Relaxed crystal structures

Ca2ZnAsN (P21/m), relaxed in HSE06+D3:
{"group": "P2_1/m", "cell": {"a": 6.617, "b": 3.798, "c": 7.754, "beta": 106.93}, "sites": [["Ca", "2e", 0.1686, 0.25, 0.3739], ["Ca", "2e", 0.1926, 0.25, 0.9663], ["Zn", "2e", 0.5367, 0.25, 0.744], ["As", "2e", 0.6924, 0.25, 0.3043], ["N", "2e", 0.8359, 0.25, 0.8274]]}

HgNO3 (P21), relaxed in HSE06+D3:
{"group": "P2_1", "cell": {"a": 6.252, "b": 8.425, "c": 11.84, "beta": 94.2}, "sites": [["Hg", "2a", 0.1508, 0, 0.4096], ["Hg", "2a", 0.2241, 0.4901, 0.6867], ["Hg", "2a", 0.3023, 0.0325, 0.8232], ["Hg", "2a", 0.3232, 0.6434, 0.1384], ["N", "2a", 0.007, 0.3595, 0.9479], ["N", "2a", 0.0466, 0.3785, 0.3224], ["N", "2a", 0.4215, 0.1139, 0.1696], ["N", "2a", 0.4967, 0.14, 0.559], ["O", "2a", 0.0074, 0.7618, 0.1365], ["O", "2a", 0.026, 0.4636, 0.2322], ["O", "2a", 0.1144, 0.8512, 0.6271], ["O", "2a", 0.1398, 0.8584, 0.9892], ["O", "2a", 0.1626, 0.4454, 0.9582], ["O", "2a", 0.2239, 0.328, 0.3519], ["O", "2a", 0.2444, 0.1368, 0.1252], ["O", "2a", 0.3251, 0.6835, 0.4055], ["O", "2a", 0.3305, 0.1872, 0.5969], ["O", "2a", 0.4231, 0.6995, 0.8408], ["O", "2a", 0.4501, 0.9878, 0.2333], ["O", "2a", 0.4822, 0.0376, 0.4786]]}

HgNO3 (P21), relaxed in rev-vdW-DF2:
{"group": "P2_1", "cell": {"a": 6.235, "b": 8.423, "c": 11.926, "beta": 93.76}, "sites": [["Hg", "2a", 0.1498, 0, 0.4112], ["Hg", "2a", 0.2258, 0.4905, 0.6876], ["Hg", "2a", 0.3032, 0.0332, 0.8215], ["Hg", "2a", 0.3224, 0.6523, 0.143], ["N", "2a", 0.0109, 0.3665, 0.9465], ["N", "2a", 0.0468, 0.3748, 0.3232], ["N", "2a", 0.4189, 0.1184, 0.1691], ["N", "2a", 0.4984, 0.1383, 0.5622], ["O", "2a", 0.0013, 0.7708, 0.1421], ["O", "2a", 0.0279, 0.4558, 0.2286], ["O", "2a", 0.1184, 0.8515, 0.6251], ["O", "2a", 0.1412, 0.8612, 0.9909], ["O", "2a", 0.1694, 0.4533, 0.9593], ["O", "2a", 0.2271, 0.3236, 0.3535], ["O", "2a", 0.2398, 0.1426, 0.1239], ["O", "2a", 0.32, 0.6807, 0.4011], ["O", "2a", 0.3275, 0.1884, 0.5986], ["O", "2a", 0.4207, 0.7045, 0.8389], ["O", "2a", 0.4447, 0.9868, 0.2327], ["O", "2a", 0.4857, 0.0317, 0.4815]]}

(N2Se2S)(CF3SO3) (P21/c), relaxed in HSE06+D3:
{"group": "P2_1/c", "cell": {"a": 8.59, "b": 10.684, "c": 12.187, "beta": 134.01}, "sites": [["C", "4e", 0.2158, 0.0176, 0.2741], ["N", "4e", 0.2165, 0.5175, 0.1649], ["N", "4e", 0.4188, 0.1911, 0.7892], ["Se", "4e", 0.3704, 0.6017, 0.5474], ["Se", "4e", 0.4428, 0.5896, 0.3384], ["S", "4e", 0.0793, 0.632, 0.7363], ["S", "4e", 0.2081, 0.1264, 0.647], ["O", "4e", 0.1337, 0.7088, 0.6699], ["O", "4e", 0.1483, 0.0963, 0.8691], ["O", "4e", 0.1682, 0.6713, 0.8836], ["F", "4e", 0.1285, 0.0712, 0.1434], ["F", "4e", 0.197, 0.0958, 0.3488], ["F", "4e", 0.4238, 0.502, 0.8558]]}

NaLi3(NH2)4 (I-4), relaxed in HSE06+D3:
{"group": "I-4", "cell": {"a": 4.89, "c": 11.217}, "sites": [["Na", "2a", 0, 0, 0], ["Li", "2c", 0, 0.5, 0.25], ["Li", "4e", 0, 0, 0.2383], ["N", "8g", 0.2315, 0.2542, 0.3538], ["H", "8g", 0.0689, 0.6769, 0.6367], ["H", "8g", 0.0921, 0.2534, 0.4213]]}

Mg3N2 (Ia-3), relaxed in HSE06+D3:
{"group": "Ia-3", "cell": {"a": 9.79}, "sites": [["Mg", "48e", 0.0977, 0.1396, 0.6318], ["N", "8a", 0, 0, 0], ["N", "24d", 0.2807, 0, 0.25]]}
